Relaxed structures from a DFT study of these cases:
- (cyclopentadienyl)tris(dimethylamido)hafnium adsorbed on a full inhibitor layer of hexafluoroacetylacetone (enol) (bound by Hhfac → C5HO2F6* + ½ H2; 2.0 per nm²) on bare W(110)
- the reaction HfCp(NMe2)3 → C11H22HfN3* + H* (by C-H scission; HfCp(NMe2)3 = (cyclopentadienyl)tris(dimethylamido)hafnium) at a full inhibitor layer of hexafluoroacetylacetone (enol) (bound by Hhfac → C5HO2F6* + ½ H2; 2.0 per nm²) on bare W(110)
- (cyclopentadienyl)tris(dimethylamido)hafnium adsorbed on a full inhibitor layer of hexafluoroacetylacetone (enol) (bound by Hhfac → C5HO2F6* + ½ H2; 2.0 per nm²), less one molecule per cell, on bare W(110)
- the reaction HfCp(NMe2)3 → C11H22HfN3* + H* (by C-H scission; HfCp(NMe2)3 = (cyclopentadienyl)tris(dimethylamido)hafnium) at a full inhibitor layer of hexafluoroacetylacetone (enol) (bound by Hhfac → C5HO2F6* + ½ H2; 2.0 per nm²), less one molecule per cell, on bare W(110)

They can include metastable forms and reference structures, such as a clean host or a free molecule. Learned potentials proposed many of the starting structures, and made any amorphous part.

A slab (C26F18H26HfN3O6W84), relaxed in r2SCAN+rVV10 with the first 42 atoms held:
164
Lattice="12.9382 0 0 -5.9863 11.47 0 0 0 30" pbc="T T F"
W 3.862 0.273 6
W 11.586 0.819 6
W 6.373 1.365 6
W 1.159 1.912 6
W 8.883 2.458 6
W 3.669 3.004 6
W -1.545 3.55 6
W 6.179 4.096 6
W 0.965 4.643 6
W 8.69 5.189 6
W 3.476 5.735 6
W -1.738 6.281 6
W 5.986 6.827 6
W 0.772 7.374 6
W 8.497 7.92 6
W 3.283 8.466 6
W -1.931 9.012 6
W 5.793 9.558 6
W 0.579 10.104 6
W -4.635 10.651 6
W 3.09 11.197 6
W 0 0 8.235
W 7.724 0.546 8.235
W 2.51 1.092 8.235
W 10.235 1.639 8.235
W 5.021 2.185 8.235
W -0.193 2.731 8.235
W 7.531 3.277 8.235
W 2.317 3.823 8.235
W 10.042 4.37 8.235
W 4.828 4.916 8.235
W -0.386 5.462 8.235
W 7.338 6.008 8.235
W 2.124 6.554 8.235
W -3.09 7.101 8.235
W 4.635 7.647 8.235
W -0.579 8.193 8.235
W 7.145 8.739 8.235
W 1.931 9.285 8.235
W -3.283 9.832 8.235
W 4.441 10.378 8.235
W -0.772 10.924 8.235
W 11.585 0.822 10.437
W 6.174 4.103 10.438
W 8.671 5.193 10.443
W 5.991 6.813 10.447
W 5.771 9.569 10.432
W 0.568 10.109 10.447
W 3.857 0.27 10.474
W 6.381 1.386 10.475
W 1.16 1.905 10.495
W 8.889 2.46 10.523
W 3.665 3.007 10.48
W -1.548 3.533 10.515
W 0.967 4.63 10.494
W 3.471 5.733 10.51
W -1.731 6.262 10.466
W 0.751 7.382 10.455
W 8.521 7.932 10.47
W 3.27 8.441 10.507
W -1.924 9.008 10.462
W -4.621 10.646 10.503
W 3.069 11.189 10.489
W 4.997 2.159 12.611
W 4.839 4.872 12.647
W 7.337 5.989 12.583
W -0.578 8.206 12.6
W 7.115 8.699 12.605
W 4.504 10.364 12.596
W -0.711 10.919 12.603
W 7.745 0.502 12.657
W 2.568 1.09 12.671
W 10.29 1.497 12.725
W -0.199 2.756 12.68
W 7.495 3.321 12.718
W 2.265 3.776 12.702
W 10.004 4.479 12.681
W -0.387 5.501 12.681
W 2.018 6.528 12.699
W -3.116 7.088 12.654
W 4.758 7.611 12.685
W -3.147 9.84 12.728
W 6.922 11.419 12.676
W 1.917 9.27 12.759
O 4.336 6.289 14.236
O 4.336 9.036 14.207
O 8.763 1.316 14.26
O 11.233 2.568 14.25
O -3.644 8.493 14.287
O -3.689 11.267 14.277
C 7.923 8.578 14.624
C -5.064 11.233 14.65
C 8.142 2.527 14.659
C 9.054 3.676 14.694
C 10.511 3.716 14.651
C 2.987 6.379 14.651
C 2.364 7.707 14.716
C 2.996 9.038 14.679
C 7.281 9.888 14.673
H -0.482 8.438 14.989
F 7.454 6.273 15.096
F 2.556 4.086 15.155
F -0.568 5.082 15.175
H 6.328 9.853 15.192
H 8.657 4.505 15.267
H 1.466 7.695 15.324
H -1.029 10.709 15.491
C 7.523 7.558 15.646
C -1.692 4.461 15.712
C 2.719 5.363 15.715
H -1.97 7.814 15.71
F 6.41 1.375 15.803
F 1.109 1.847 15.77
C 0.691 0.575 15.897
C 7.335 2.345 15.914
C -0.95 8.107 15.979
C 2.93 9.815 15.971
F 3.761 10.865 15.965
H -2.59 10.148 16.098
F 12.331 0.594 16.223
F 6.692 3.483 16.236
F 6.329 7.781 16.178
F 1.688 10.253 16.21
F -2.424 5.427 16.271
H -0.397 7.238 16.334
F 1.611 5.602 16.408
C -1.557 10.345 16.404
F 3.731 5.225 16.572
F 8.419 7.444 16.638
F -1.224 3.675 16.683
N -0.905 9.174 16.921
F 1.361 0.064 16.962
F 8.115 2.021 16.969
F 3.289 9.048 17.032
H -1.557 11.168 17.123
H 6.544 0.111 18.02
H -3.713 9.452 18.127
H 0.341 5.055 18.503
H 2.309 6.395 18.68
H 8.096 0.101 18.849
H -1.243 5.71 18.923
H -3.253 6.925 18.89
C 7.011 0.009 18.998
Hf -0.671 8.847 18.964
C -3.203 9.145 19.027
N 0.351 7.082 19.085
C -0.185 5.737 19.182
H 2.212 8.06 19.264
C 1.781 7.065 19.368
C -2.956 7.812 19.43
H 6.693 0.857 19.624
N 0.684 10.21 19.601
C -2.656 10.007 20.003
H -2.67 11.087 19.978
H -0.07 5.327 20.198
H 1.981 6.701 20.388
C -2.26 7.85 20.663
C 1.262 10.072 20.922
H 2.36 10.118 20.88
C -2.076 9.206 21.018
H -1.923 6.994 21.228
H 0.997 9.108 21.369
H 0.923 10.866 21.604
H -1.574 9.57 21.902

A slab (C26F18H26HfN3O6W84), relaxed in r2SCAN+rVV10 with the first 42 atoms held:
164
Lattice="12.9382 0 0 -5.9863 11.47 0 0 0 30" pbc="T T F"
W 3.862 0.273 6
W 11.586 0.819 6
W 6.373 1.365 6
W 1.159 1.912 6
W 8.883 2.458 6
W 3.669 3.004 6
W -1.545 3.55 6
W 6.179 4.096 6
W 0.965 4.643 6
W 8.69 5.189 6
W 3.476 5.735 6
W -1.738 6.281 6
W 5.986 6.827 6
W 0.772 7.374 6
W 8.497 7.92 6
W 3.283 8.466 6
W -1.931 9.012 6
W 5.793 9.558 6
W 0.579 10.104 6
W -4.635 10.651 6
W 3.09 11.197 6
W 0 0 8.235
W 7.724 0.546 8.235
W 2.51 1.092 8.235
W 10.235 1.639 8.235
W 5.021 2.185 8.235
W -0.193 2.731 8.235
W 7.531 3.277 8.235
W 2.317 3.823 8.235
W 10.042 4.37 8.235
W 4.828 4.916 8.235
W -0.386 5.462 8.235
W 7.338 6.008 8.235
W 2.124 6.554 8.235
W -3.09 7.101 8.235
W 4.635 7.647 8.235
W -0.579 8.193 8.235
W 7.145 8.739 8.235
W 1.931 9.285 8.235
W -3.283 9.832 8.235
W 4.441 10.378 8.235
W -0.772 10.924 8.235
W 11.586 0.821 10.436
W 6.175 4.102 10.44
W 8.67 5.193 10.444
W 5.991 6.813 10.448
W 5.77 9.569 10.433
W 0.569 10.109 10.447
W 3.857 0.27 10.475
W 6.383 1.385 10.476
W 1.16 1.906 10.497
W 8.891 2.46 10.522
W 3.665 3.006 10.48
W -1.548 3.534 10.512
W 0.966 4.63 10.494
W 3.472 5.732 10.509
W -1.732 6.262 10.465
W 0.751 7.383 10.456
W 8.52 7.932 10.47
W 3.27 8.441 10.507
W -1.924 9.007 10.463
W -4.62 10.646 10.503
W 3.071 11.189 10.492
W 4.997 2.159 12.612
W 4.838 4.873 12.647
W 7.336 5.989 12.583
W -0.58 8.205 12.594
W 7.114 8.702 12.606
W 4.504 10.364 12.596
W -0.711 10.919 12.601
W 7.743 0.505 12.657
W 2.566 1.09 12.674
W 10.291 1.5 12.726
W -0.201 2.758 12.679
W 7.496 3.319 12.722
W 2.266 3.774 12.703
W 10.004 4.48 12.677
W -0.388 5.501 12.683
W 2.019 6.527 12.699
W -3.119 7.092 12.658
W 4.757 7.61 12.688
W -3.149 9.841 12.73
W 6.922 11.421 12.677
W 1.915 9.27 12.764
O 4.347 6.286 14.245
O 4.325 9.039 14.207
O 8.769 1.323 14.256
O 11.241 2.562 14.259
O -3.639 8.493 14.292
O -3.687 11.268 14.282
C 10.523 3.716 14.647
C 2.996 6.37 14.65
C 7.927 8.577 14.624
C 8.151 2.533 14.665
C 9.065 3.681 14.701
C 2.363 7.693 14.715
C 2.985 9.03 14.684
C 7.283 9.886 14.674
C -5.063 11.233 14.651
H -0.47 8.475 15.05
F 7.452 6.274 15.096
F 2.552 4.076 15.151
F -0.568 5.119 15.153
H 6.33 9.851 15.192
H 8.67 4.511 15.272
H 1.462 7.674 15.319
C 7.526 7.558 15.647
H -1.097 10.724 15.555
C -1.678 4.472 15.702
C 2.723 5.351 15.713
H -1.952 7.797 15.731
F 6.431 1.364 15.808
F 1.111 1.841 15.782
C 0.686 0.571 15.899
C 7.35 2.339 15.922
C -0.946 8.121 16.022
C 2.924 9.785 15.987
F 3.705 10.873 15.975
H -2.652 10.112 16.125
F 12.322 0.595 16.213
F 6.334 7.784 16.183
F 6.703 3.472 16.252
F -2.416 5.424 16.274
F 1.67 10.159 16.269
F 1.618 5.593 16.409
H -0.377 7.266 16.385
C -1.631 10.338 16.452
F 3.736 5.206 16.567
F 8.424 7.441 16.636
F -1.179 3.694 16.661
F 1.34 0.052 16.97
F 8.137 2.012 16.97
F 3.35 9.02 17.024
N -0.959 9.181 16.976
H -1.673 11.154 17.179
H 6.496 0.099 18.008
H -3.779 9.433 18.19
H 0.341 5.106 18.518
H 2.289 6.494 18.662
H 8.039 0.103 18.855
H -3.287 6.906 18.931
C 6.952 0.029 18.994
H -1.243 5.721 18.994
Hf -0.732 8.867 19.016
N 0.325 7.124 19.134
C -3.265 9.124 19.087
C -0.179 5.767 19.223
H 2.165 8.143 19.288
C 1.762 7.135 19.379
C -3.002 7.791 19.48
H 6.637 0.903 19.584
N 0.605 10.256 19.64
C -2.732 9.985 20.073
H -2.761 11.065 20.058
H -0.025 5.344 20.228
H 1.997 6.754 20.385
C -2.308 7.828 20.713
H 2.275 10.202 20.928
C 1.177 10.156 20.966
C -2.142 9.183 21.081
H -1.959 6.972 21.27
H 0.91 9.206 21.44
H 0.836 10.97 21.625
H -1.646 9.545 21.969

A slab (C26F18H26HfN3O6W84), relaxed in r2SCAN+rVV10 with the first 42 atoms held:
164
Lattice="12.9382 0 0 -5.9863 11.47 0 0 0 30" pbc="T T F"
W 3.862 0.273 6
W 11.586 0.819 6
W 6.373 1.365 6
W 1.159 1.912 6
W 8.883 2.458 6
W 3.669 3.004 6
W -1.545 3.55 6
W 6.179 4.096 6
W 0.965 4.643 6
W 8.69 5.189 6
W 3.476 5.735 6
W -1.738 6.281 6
W 5.986 6.827 6
W 0.772 7.374 6
W 8.497 7.92 6
W 3.283 8.466 6
W -1.931 9.012 6
W 5.793 9.558 6
W 0.579 10.104 6
W -4.635 10.651 6
W 3.09 11.197 6
W 0 0 8.235
W 7.724 0.546 8.235
W 2.51 1.092 8.235
W 10.235 1.639 8.235
W 5.021 2.185 8.235
W -0.193 2.731 8.235
W 7.531 3.277 8.235
W 2.317 3.823 8.235
W 10.042 4.37 8.235
W 4.828 4.916 8.235
W -0.386 5.462 8.235
W 7.338 6.008 8.235
W 2.124 6.554 8.235
W -3.09 7.101 8.235
W 4.635 7.647 8.235
W -0.579 8.193 8.235
W 7.145 8.739 8.235
W 1.931 9.285 8.235
W -3.283 9.832 8.235
W 4.441 10.378 8.235
W -0.772 10.924 8.235
W 11.585 0.824 10.438
W 6.173 4.102 10.449
W 8.669 5.196 10.443
W 0.758 7.379 10.445
W 5.768 9.57 10.435
W 0.575 10.11 10.435
W 3.857 0.271 10.475
W 6.386 1.39 10.482
W 1.16 1.902 10.494
W 8.889 2.462 10.528
W 3.666 3.008 10.483
W -1.549 3.533 10.515
W 0.968 4.628 10.489
W 3.476 5.737 10.511
W -1.734 6.258 10.461
W 5.988 6.818 10.454
W 8.521 7.935 10.475
W 3.27 8.443 10.512
W -1.924 9.007 10.454
W -4.623 10.645 10.503
W 3.076 11.192 10.493
W -0.573 8.202 12.549
W 5.005 2.176 12.632
W 7.343 6 12.573
W 7.114 8.703 12.621
W 4.493 10.378 12.596
W -0.72 10.899 12.591
W 7.765 0.511 12.67
W 2.567 1.075 12.679
W 10.292 1.515 12.744
W -0.202 2.757 12.673
W 7.516 3.347 12.744
W 2.274 3.763 12.678
W 10.005 4.49 12.676
W 4.837 4.875 12.658
W -0.383 5.503 12.676
W 2.018 6.511 12.707
W -3.111 7.102 12.674
W 4.758 7.625 12.71
W -3.134 9.84 12.742
W 6.931 11.416 12.674
W 1.899 9.255 12.77
H 6.006 0.762 13.698
O 4.263 9.063 14.228
O 8.795 1.336 14.285
O 11.267 2.575 14.29
O 4.332 6.294 14.257
O -3.594 8.507 14.343
O -3.648 11.274 14.334
C 10.556 3.746 14.641
C 7.96 8.587 14.635
C 7.3 9.895 14.649
C -5.038 11.244 14.646
C 8.182 2.55 14.693
C 9.091 3.709 14.69
C 2.978 6.354 14.666
C 2.321 7.67 14.7
C 2.921 9.021 14.699
H -1.474 10.431 15.148
F -0.499 5.096 15.16
F 7.547 6.311 15.246
H 6.348 9.858 15.169
F 2.585 4.092 15.324
H 8.698 4.541 15.26
H 1.405 7.631 15.284
C -1.662 4.538 15.681
C 7.552 7.612 15.698
C 2.747 5.383 15.787
C 0.699 0.536 15.91
F 1.159 1.796 15.881
F 6.619 1.322 16.012
C 7.463 2.375 15.998
H -1.105 8.473 15.959
C 2.813 9.718 16.019
C -1.566 10.876 16.144
F 3.466 10.878 16.074
H 4.262 0.477 16.217
F 12.343 0.57 16.239
F -2.378 5.568 16.151
F 6.335 7.837 16.187
F 6.742 3.472 16.303
F 1.513 9.947 16.331
F 1.66 5.658 16.515
F 3.791 5.324 16.631
F -1.251 3.813 16.728
F 8.416 7.606 16.745
F 8.315 2.174 17.038
C -1.248 8.717 17.015
F 3.309 8.956 17.039
F -4.638 11.408 16.975
N -1.456 10.158 17.192
H 4.106 2.726 17.29
H -2.124 8.18 17.38
H -0.377 8.41 17.595
H 2.933 1.521 17.826
C 3.689 2.232 18.177
H 7.029 0.251 18.483
H -4.019 9.257 18.545
H 6.185 3.076 18.697
H 3.17 2.996 18.772
H 2.051 10.308 18.775
N 4.733 1.564 18.942
Hf -1.478 11.056 19.233
C 1.387 11.029 19.259
H 1.462 0.275 19.376
C -3.601 9.72 19.426
C 5.68 2.515 19.491
N 0.268 10.342 19.912
C -3.877 11.038 19.87
H 7.963 0.135 19.984
H 6.44 2.008 20.086
H 5.17 3.243 20.137
H -2.299 8.129 20.281
H 1.422 8.634 20.31
C -2.705 9.127 20.346
C 0.762 9.34 20.83
C -3.139 11.266 21.053
H -0.055 8.775 21.275
C -2.409 10.086 21.344
H 2.86 0.71 21.628
H 1.351 9.796 21.638
H -1.747 9.95 22.184

A slab (C26F18H26HfN3O6W84), relaxed in r2SCAN+rVV10 with the first 42 atoms held:
164
Lattice="12.9382 0 0 -5.9863 11.47 0 0 0 30" pbc="T T F"
W 3.862 0.273 6
W 11.586 0.819 6
W 6.373 1.365 6
W 1.159 1.912 6
W 8.883 2.458 6
W 3.669 3.004 6
W -1.545 3.55 6
W 6.179 4.096 6
W 0.965 4.643 6
W 8.69 5.189 6
W 3.476 5.735 6
W -1.738 6.281 6
W 5.986 6.827 6
W 0.772 7.374 6
W 8.497 7.92 6
W 3.283 8.466 6
W -1.931 9.012 6
W 5.793 9.558 6
W 0.579 10.104 6
W -4.635 10.651 6
W 3.09 11.197 6
W 0 0 8.235
W 7.724 0.546 8.235
W 2.51 1.092 8.235
W 10.235 1.639 8.235
W 5.021 2.185 8.235
W -0.193 2.731 8.235
W 7.531 3.277 8.235
W 2.317 3.823 8.235
W 10.042 4.37 8.235
W 4.828 4.916 8.235
W -0.386 5.462 8.235
W 7.338 6.008 8.235
W 2.124 6.554 8.235
W -3.09 7.101 8.235
W 4.635 7.647 8.235
W -0.579 8.193 8.235
W 7.145 8.739 8.235
W 1.931 9.285 8.235
W -3.283 9.832 8.235
W 4.441 10.378 8.235
W -0.772 10.924 8.235
W 11.585 0.824 10.438
W 6.173 4.102 10.449
W 8.669 5.196 10.443
W 0.758 7.379 10.445
W 5.769 9.569 10.435
W 0.574 10.111 10.435
W 3.857 0.271 10.475
W 6.386 1.391 10.482
W 1.16 1.902 10.494
W 8.889 2.463 10.528
W 3.667 3.008 10.483
W -1.549 3.533 10.515
W 0.967 4.628 10.488
W 3.476 5.737 10.512
W -1.734 6.259 10.461
W 5.988 6.818 10.454
W 8.521 7.936 10.475
W 3.271 8.443 10.513
W -1.924 9.008 10.454
W -4.623 10.645 10.503
W 3.076 11.192 10.491
W -0.573 8.202 12.549
W 5.005 2.178 12.633
W 7.342 5.999 12.573
W 7.115 8.702 12.623
W 4.494 10.378 12.595
W -0.719 10.899 12.59
W 7.764 0.512 12.669
W 2.566 1.075 12.679
W 10.291 1.516 12.743
W -0.201 2.757 12.672
W 7.516 3.347 12.744
W 2.273 3.763 12.677
W 10.005 4.491 12.677
W 4.837 4.875 12.66
W -0.382 5.503 12.676
W 2.017 6.512 12.708
W -3.111 7.102 12.673
W 4.759 7.625 12.711
W -3.132 9.841 12.743
W 6.932 11.413 12.673
W 1.899 9.256 12.768
H 6.006 0.761 13.699
O 4.265 9.063 14.225
O 8.792 1.336 14.285
O 11.268 2.575 14.288
O 4.324 6.297 14.257
O -3.592 8.509 14.342
O -3.647 11.276 14.334
C 10.557 3.747 14.641
C 7.963 8.59 14.637
C 7.302 9.898 14.648
C -5.037 11.247 14.645
C 8.183 2.55 14.695
C 9.093 3.71 14.691
C 2.971 6.359 14.668
C 2.317 7.678 14.699
C 2.923 9.026 14.697
F -0.498 5.1 15.155
H 6.35 9.861 15.169
H -1.5 10.397 15.193
F 2.57 4.101 15.33
H 8.699 4.541 15.26
F 7.564 6.318 15.268
H 1.4 7.643 15.281
C -1.658 4.539 15.679
C 7.561 7.622 15.708
C 2.739 5.391 15.791
C 0.701 0.54 15.907
F 1.153 1.803 15.873
F 6.598 1.339 16.004
C 7.461 2.377 15.998
H -1.206 8.436 16.033
C 2.814 9.729 16.014
F 3.488 10.877 16.069
H 4.243 0.458 16.242
F 12.347 0.565 16.244
F -2.375 5.566 16.153
F 6.341 7.843 16.194
C -1.586 10.856 16.184
F 6.759 3.484 16.311
F 1.515 9.983 16.311
F 1.656 5.674 16.522
F 3.786 5.328 16.63
F -1.242 3.811 16.723
F 8.425 7.634 16.755
F 8.31 2.15 17.036
F 3.285 8.962 17.042
F -4.624 11.418 16.968
C -1.256 8.711 17.09
N -1.476 10.153 17.243
H 4.128 2.76 17.315
H -2.08 8.17 17.555
H -0.328 8.44 17.595
H 2.92 1.598 17.863
C 3.703 2.281 18.206
H 6.95 0.127 18.462
H -4.051 9.243 18.635
H 6.226 3.043 18.677
H 3.221 3.065 18.807
H 1.921 10.161 18.811
N 4.733 1.578 18.959
H 1.411 0.306 19.305
C 1.31 10.942 19.271
Hf -1.525 11.08 19.276
C 5.725 2.497 19.483
C -3.653 9.759 19.497
H 7.94 0.072 19.928
C -3.938 11.101 19.854
N 0.19 10.355 20.012
H 6.483 1.965 20.059
H 5.256 3.24 20.143
H -2.369 8.225 20.477
H 1.28 8.636 20.531
C -2.779 9.225 20.472
C 0.672 9.419 21.002
C -3.23 11.402 21.038
C -2.506 10.243 21.416
H -0.153 8.939 21.523
H 2.756 0.879 21.555
H 1.309 9.92 21.744
H -1.864 10.16 22.279

A slab (C21F12H25HfN3O4W84), relaxed in r2SCAN+rVV10 with the first 42 atoms held:
150
Lattice="12.9382 0 0 -5.9863 11.47 0 0 0 27.5" pbc="T T F"
W 3.862 0.273 6
W 11.586 0.819 6
W 6.373 1.365 6
W 1.159 1.912 6
W 8.883 2.458 6
W 3.669 3.004 6
W -1.545 3.55 6
W 6.179 4.096 6
W 0.965 4.643 6
W 8.69 5.189 6
W 3.476 5.735 6
W -1.738 6.281 6
W 5.986 6.827 6
W 0.772 7.374 6
W 8.497 7.92 6
W 3.283 8.466 6
W -1.931 9.012 6
W 5.793 9.558 6
W 0.579 10.104 6
W -4.635 10.651 6
W 3.09 11.197 6
W 0 0 8.235
W 7.724 0.546 8.235
W 2.51 1.092 8.235
W 10.235 1.639 8.235
W 5.021 2.185 8.235
W -0.193 2.731 8.235
W 7.531 3.277 8.235
W 2.317 3.823 8.235
W 10.042 4.37 8.235
W 4.828 4.916 8.235
W -0.386 5.462 8.235
W 7.338 6.008 8.235
W 2.124 6.554 8.235
W -3.09 7.101 8.235
W 4.635 7.647 8.235
W -0.579 8.193 8.235
W 7.145 8.739 8.235
W 1.931 9.285 8.235
W -3.283 9.832 8.235
W 4.441 10.378 8.235
W -0.772 10.924 8.235
W 11.569 0.821 10.438
W 0.752 7.386 10.434
W 0.584 10.105 10.447
W 3.861 0.289 10.499
W 6.389 1.363 10.463
W 1.142 1.903 10.486
W 8.885 2.449 10.463
W 3.653 3.011 10.465
W -1.547 3.55 10.467
W 6.175 4.074 10.488
W 0.966 4.637 10.474
W 8.688 5.172 10.493
W 3.478 5.738 10.503
W -1.742 6.269 10.459
W 6.005 6.808 10.453
W 8.525 7.922 10.499
W 3.274 8.444 10.516
W -1.918 9.021 10.474
W 5.774 9.565 10.452
W -4.63 10.637 10.504
W 3.087 11.165 10.463
W 7.732 0.563 12.629
W 2.496 1.092 12.638
W 10.242 1.643 12.589
W -0.221 2.748 12.613
W 10.014 4.355 12.636
W 4.792 4.936 12.635
W -0.437 5.478 12.625
W 7.349 5.949 12.643
W -0.564 8.202 12.566
W 7.106 8.686 12.627
W 4.47 10.41 12.601
W 4.948 2.224 12.724
W 7.531 3.229 12.741
W 2.254 3.792 12.661
W 1.994 6.522 12.681
W -3.079 7.074 12.701
W 4.754 7.617 12.718
W -3.147 9.83 12.741
W -0.692 10.921 12.687
W 6.895 11.428 12.716
W 1.903 9.218 12.758
O 4.234 9.054 14.179
O 4.312 6.29 14.304
O -3.624 8.471 14.306
O -3.658 11.26 14.292
C 6.572 0.319 14.628
C 5.121 0.726 14.649
C 2.939 6.35 14.641
C 7.942 8.543 14.637
C 7.386 1.604 14.671
C 2.297 7.667 14.714
C 2.911 9.007 14.723
C 7.301 9.857 14.679
C -5.036 11.206 14.665
C 6.404 2.736 14.759
C 5.032 2.186 14.905
H 4.341 0.087 15.059
F 7.547 6.233 15.139
H 6.637 3.681 15.249
F 2.565 4.055 15.177
H 6.353 9.827 15.208
H 0.925 10.958 15.234
H 8.288 1.604 15.27
H 1.379 7.64 15.293
H 4.224 2.672 15.434
C 2.598 5.352 15.696
C 7.558 7.53 15.672
F 1.187 1.778 15.849
C 0.747 0.509 15.936
H -0.741 9.78 15.915
F 3.402 10.953 15.98
C 2.996 9.669 16.064
F 6.341 7.723 16.17
F 12.392 0.545 16.293
F 1.406 5.542 16.255
F 3.52 5.302 16.671
F 8.427 7.462 16.689
F 1.807 9.657 16.706
H 8.329 3.244 16.899
F 3.877 9.05 16.879
H -2.224 9.644 16.868
C -1.137 9.796 16.933
Hf 5.993 1.299 17.005
F -4.559 11.419 16.975
H 9.682 2.124 17.155
H 3.182 1.693 17.515
H -0.713 8.928 17.456
C 8.748 2.508 17.594
N -0.82 11.029 17.635
N 7.807 1.44 17.875
H 3.012 3.397 17.963
N 4.976 2.608 18.149
C 3.53 2.464 18.208
H 9.017 3.052 18.51
H 9.292 0.096 18.553
H 5.035 4.6 18.849
C 8.337 0.531 18.877
H 6.541 3.681 19.04
H -2.383 10.765 19.043
C -1.298 10.935 19.01
C 5.454 3.611 19.077
H 1.653 11.184 19.061
H 3.207 2.16 19.215
H -0.815 10.096 19.529
H 4.911 0.377 19.566
H 8.519 1.055 19.826
H 5.163 3.365 20.11

A slab (C21F12H25HfN3O4W84), relaxed in r2SCAN+rVV10 with the first 42 atoms held:
150
Lattice="12.9382 0 0 -5.9863 11.47 0 0 0 27.5" pbc="T T F"
W 3.862 0.273 6
W 11.586 0.819 6
W 6.373 1.365 6
W 1.159 1.912 6
W 8.883 2.458 6
W 3.669 3.004 6
W -1.545 3.55 6
W 6.179 4.096 6
W 0.965 4.643 6
W 8.69 5.189 6
W 3.476 5.735 6
W -1.738 6.281 6
W 5.986 6.827 6
W 0.772 7.374 6
W 8.497 7.92 6
W 3.283 8.466 6
W -1.931 9.012 6
W 5.793 9.558 6
W 0.579 10.104 6
W -4.635 10.651 6
W 3.09 11.197 6
W 0 0 8.235
W 7.724 0.546 8.235
W 2.51 1.092 8.235
W 10.235 1.639 8.235
W 5.021 2.185 8.235
W -0.193 2.731 8.235
W 7.531 3.277 8.235
W 2.317 3.823 8.235
W 10.042 4.37 8.235
W 4.828 4.916 8.235
W -0.386 5.462 8.235
W 7.338 6.008 8.235
W 2.124 6.554 8.235
W -3.09 7.101 8.235
W 4.635 7.647 8.235
W -0.579 8.193 8.235
W 7.145 8.739 8.235
W 1.931 9.285 8.235
W -3.283 9.832 8.235
W 4.441 10.378 8.235
W -0.772 10.924 8.235
W 11.572 0.817 10.436
W 8.891 2.443 10.446
W 0.753 7.392 10.434
W 0.572 10.114 10.442
W 3.859 0.285 10.492
W 6.394 1.381 10.481
W 1.147 1.901 10.488
W 3.653 3.019 10.463
W -1.543 3.55 10.463
W 6.18 4.077 10.505
W 0.968 4.64 10.472
W 8.689 5.171 10.491
W 3.485 5.743 10.507
W -1.74 6.271 10.453
W 6.002 6.81 10.464
W 8.519 7.921 10.503
W 3.278 8.448 10.507
W -1.93 9.012 10.464
W 5.77 9.565 10.46
W -4.633 10.639 10.514
W 3.078 11.169 10.472
W 7.745 0.566 12.649
W 10.266 1.642 12.577
W -0.207 2.751 12.616
W 10.046 4.364 12.628
W -0.423 5.474 12.624
W -0.573 8.197 12.555
W 7.1 8.689 12.639
W 4.466 10.407 12.616
W -0.72 10.92 12.608
W 2.53 1.081 12.674
W 4.915 2.205 12.737
W 2.257 3.784 12.655
W 4.814 4.928 12.66
W 7.371 5.976 12.651
W 1.998 6.53 12.659
W -3.077 7.078 12.695
W 4.736 7.624 12.737
W 1.894 9.267 12.733
W 6.897 11.433 12.726
W 7.616 3.259 12.781
W -3.129 9.843 12.76
O 4.263 9.073 14.24
O 4.275 6.322 14.345
O -3.616 8.478 14.311
O -3.644 11.261 14.32
C 5.939 0.975 14.528
C 7.33 1.655 14.605
C 2.893 6.399 14.631
C 7.949 8.554 14.641
C 5.593 3.322 14.737
C 2.266 7.727 14.689
C 2.911 9.052 14.677
C 7.306 9.871 14.68
C -5.026 11.218 14.674
C 7.085 3.147 14.845
C 4.928 2.012 14.902
H -0.174 11.446 14.97
F 7.539 6.24 15.133
H 8.121 1.185 15.195
F 2.603 4.094 15.152
H 5.144 4.216 15.164
H 6.357 9.841 15.21
H 1.341 7.724 15.257
H 3.978 1.835 15.392
H 7.683 3.708 15.563
C 2.469 5.393 15.649
C 7.562 7.541 15.673
C 0.74 0.521 15.944
F 1.303 1.744 15.906
F 3.443 10.991 15.93
H 9.504 2.378 16.031
F 1.199 5.516 16.025
C 2.794 9.81 15.962
F 12.37 0.676 16.207
F 6.347 7.735 16.175
F 1.5 10.061 16.252
H 3.879 0.209 16.655
F 8.431 7.454 16.687
F 3.231 5.404 16.754
Hf 6.327 2.075 16.986
F 3.304 9.132 17.016
H -1.343 10.124 17.001
F -4.705 11.363 17.021
C 9.525 2.47 17.119
H 9.953 3.456 17.354
C -1.543 11.127 17.408
H 10.224 1.713 17.496
N 8.21 2.319 17.714
H 6.816 4.883 17.653
N 5.676 0.332 17.776
H 5.219 5.562 17.988
N 5.335 3.443 18.083
C 5.916 4.764 18.265
H -2.204 11.001 18.276
H 0.508 10.011 18.54
H 3.763 2.241 18.779
H 3.403 3.975 18.757
C 0.369 11.061 18.827
C 4.188 3.232 18.943
H 7.34 0.011 19.029
C 8.299 2.499 19.157
H 6.209 4.926 19.312
H 8.718 3.483 19.409
H 8.948 1.737 19.612
H 7.316 2.422 19.628
H -0.215 11.075 19.758
H 4.468 3.311 20.005
